Relaxed structures: Fm-3m MgO(100) on F-43m ScAuSn(100)

5 cells of MgO(100) on 2 of ScAuSn(100), with [031] along [001]; the film is strained by −2.5% and −2.5% in the plane and +1.7% along its normal. The learned potential PET-MAD placed the film on the substrate, for up to three pairs of terminations. DFT then relaxed up to 6 Å on each side of the interface, with the rest of the substrate held and the rest of the film rigid, and the same atoms of each slab alone.

The interface (14 Au, 45 Mg, 45 O, 14 Sc and 14 Sn atoms), relaxed in r2SCAN+rVV10:
132
Lattice="4.5607 4.5607 0 -4.5607 4.5607 0 0 0 56" pbc="T T F"
Au -0.004 2.28 7.47
Sn -2.1 6.84 8.496
Sn 2.099 6.841 8.5
Sc 0.003 4.72 8.725
Sc 0.002 8.961 8.72
Au -2.282 4.561 10.252
Au 2.282 4.559 10.253
Sc -2.28 2.28 11.837
Sc -2.279 6.84 11.837
Sn 0.001 4.565 11.869
Sn 0.001 9.117 11.868
Au 0 2.28 13.454
Au 0 6.841 13.454
Sc 0 0 15.066
Sn -2.28 2.28 15.066
Sn 2.28 2.28 15.066
Sc 0 4.561 15.066
Au -2.28 4.561 16.679
Au 2.28 4.561 16.679
Sn 0 0 18.291
Sc -2.28 2.28 18.291
Sc 2.28 2.28 18.291
Sn 0 4.561 18.291
Au 0 2.28 19.904
Au 0 6.841 19.904
Sc 0 0 21.516
Sn -2.28 2.28 21.516
Sn 2.28 2.28 21.516
Sc 0 4.561 21.516
Au -2.28 4.561 23.129
Au 2.28 4.561 23.129
Sc 2.277 2.281 24.737
Sn -0.006 4.56 24.723
Sc 2.271 6.837 24.739
Sn 0 9.113 24.724
Au 0.001 2.271 26.303
Au -0.022 6.838 26.325
Sc 0.155 4.522 27.893
Sc 4.353 4.583 27.915
Sn 2.277 2.398 28.042
Sn 2.257 6.675 27.989
Au -2.296 4.519 29.158
O -0.559 0.698 31.442
Mg 1.25 1.654 31.509
Mg -1.49 2.519 31.471
O 0.322 3.469 31.475
Mg 2.162 4.361 31.492
O -2.404 4.364 31.576
Mg -0.567 5.298 31.589
O 1.247 6.184 31.552
O -1.487 7.103 31.583
Mg 0.326 7.99 31.573
Mg -0.58 0.715 33.667
O 1.237 1.626 33.665
O -1.482 2.536 33.66
Mg 0.334 3.45 33.666
Mg -2.401 4.361 33.692
O 2.16 4.365 33.668
O -0.577 5.272 33.687
Mg 1.257 6.186 33.671
Mg -1.497 7.103 33.677
O 0.336 8.016 33.683
O -0.579 0.713 35.809
Mg 1.243 1.626 35.808
Mg -1.489 2.536 35.808
O 0.334 3.449 35.808
O -2.403 4.362 35.808
Mg 2.157 4.362 35.806
Mg -0.576 5.274 35.808
O 1.248 6.188 35.809
O -1.493 7.097 35.808
Mg 0.331 8.01 35.809
Mg -0.58 0.712 37.94
O 1.244 1.624 37.94
O -1.492 2.536 37.94
Mg 0.332 3.448 37.94
Mg -2.404 4.361 37.94
O 2.156 4.361 37.94
O -0.58 5.273 37.94
Mg 1.244 6.185 37.94
Mg -1.492 7.097 37.94
O 0.332 8.009 37.94
O -0.58 0.712 40.068
Mg 1.244 1.624 40.068
Mg -1.492 2.536 40.068
O 0.332 3.448 40.068
O -2.404 4.361 40.068
Mg 2.156 4.361 40.068
Mg -0.58 5.273 40.068
O 1.244 6.185 40.068
O -1.492 7.097 40.068
Mg 0.332 8.009 40.068
Mg -0.58 0.712 42.195
O 1.244 1.624 42.195
O -1.492 2.536 42.195
Mg 0.332 3.448 42.195
Mg -2.404 4.361 42.195
O 2.156 4.361 42.195
O -0.58 5.273 42.195
Mg 1.244 6.185 42.195
Mg -1.492 7.097 42.195
O 0.332 8.009 42.195
O -0.582 0.712 44.306
Mg 1.243 1.624 44.327
Mg -1.493 2.536 44.327
O 0.331 3.449 44.306
O -2.406 4.361 44.306
Mg 2.155 4.361 44.327
Mg -0.581 5.273 44.327
O 1.243 6.185 44.306
O -1.494 7.097 44.306
Mg 0.331 8.009 44.327
Mg -0.582 0.712 46.45
O 1.242 1.624 46.43
O -1.495 2.537 46.43
Mg 0.33 3.449 46.45
Mg -2.406 4.361 46.45
O 2.154 4.361 46.43
O -0.583 5.273 46.43
Mg 1.242 6.185 46.45
Mg -1.494 7.097 46.45
O 0.33 8.009 46.43
O -0.582 0.713 48.58
Mg 1.242 1.625 48.57
Mg -1.494 2.537 48.57
O 0.33 3.449 48.58
O -2.407 4.361 48.58
Mg 2.154 4.361 48.57
Mg -0.582 5.273 48.57
O 1.242 6.186 48.58
O -1.494 7.098 48.58
Mg 0.33 8.01 48.57

The strained slab of Fm-3m MgO(100) alone (45 Mg and 45 O atoms), relaxed in r2SCAN+rVV10:
90
Lattice="4.5607 4.5607 0 -4.5607 4.5607 0 0 0 30.24" pbc="T T F"
O -0.593 0.7 6.567
Mg 1.231 1.612 6.605
Mg -1.505 2.524 6.605
O 0.319 3.437 6.567
O -2.417 4.349 6.567
Mg 2.143 4.349 6.605
Mg -0.593 5.261 6.605
O 1.231 6.173 6.567
O -1.505 7.085 6.567
Mg 0.319 7.997 6.605
Mg -0.593 0.7 8.721
O 1.231 1.612 8.727
O -1.505 2.524 8.727
Mg 0.319 3.436 8.721
Mg -2.417 4.349 8.72
O 2.143 4.349 8.727
O -0.593 5.261 8.727
Mg 1.231 6.173 8.721
Mg -1.505 7.085 8.72
O 0.319 7.997 8.727
O -0.593 0.7 10.858
Mg 1.232 1.612 10.859
Mg -1.505 2.524 10.859
O 0.319 3.436 10.858
O -2.417 4.348 10.859
Mg 2.144 4.348 10.859
Mg -0.593 5.261 10.859
O 1.232 6.173 10.859
O -1.505 7.085 10.859
Mg 0.319 7.997 10.859
Mg -0.593 0.7 12.992
O 1.232 1.612 12.992
O -1.505 2.524 12.992
Mg 0.32 3.436 12.992
Mg -2.417 4.348 12.992
O 2.144 4.348 12.992
O -0.593 5.261 12.992
Mg 1.232 6.173 12.992
Mg -1.505 7.085 12.992
O 0.319 7.997 12.992
O -0.593 0.7 15.12
Mg 1.232 1.612 15.12
Mg -1.505 2.524 15.12
O 0.32 3.436 15.12
O -2.417 4.348 15.12
Mg 2.144 4.348 15.12
Mg -0.593 5.261 15.12
O 1.232 6.173 15.12
O -1.505 7.085 15.12
Mg 0.319 7.997 15.12
Mg -0.593 0.7 17.248
O 1.232 1.612 17.248
O -1.505 2.524 17.248
Mg 0.32 3.436 17.248
Mg -2.417 4.348 17.248
O 2.144 4.348 17.248
O -0.593 5.261 17.248
Mg 1.232 6.173 17.248
Mg -1.505 7.085 17.248
O 0.319 7.997 17.248
O -0.594 0.7 19.358
Mg 1.231 1.612 19.379
Mg -1.506 2.524 19.379
O 0.318 3.436 19.358
O -2.418 4.349 19.358
Mg 2.143 4.349 19.379
Mg -0.594 5.261 19.379
O 1.23 6.173 19.358
O -1.506 7.085 19.358
Mg 0.318 7.997 19.379
Mg -0.595 0.7 21.502
O 1.229 1.612 21.482
O -1.507 2.524 21.482
Mg 0.318 3.437 21.502
Mg -2.419 4.349 21.502
O 2.141 4.349 21.482
O -0.595 5.261 21.482
Mg 1.23 6.173 21.502
Mg -1.507 7.085 21.502
O 0.317 7.997 21.482
O -0.595 0.701 23.632
Mg 1.23 1.613 23.622
Mg -1.507 2.525 23.622
O 0.317 3.437 23.632
O -2.419 4.349 23.632
Mg 2.142 4.349 23.622
Mg -0.595 5.261 23.622
O 1.229 6.174 23.632
O -1.507 7.086 23.632
Mg 0.318 7.998 23.622
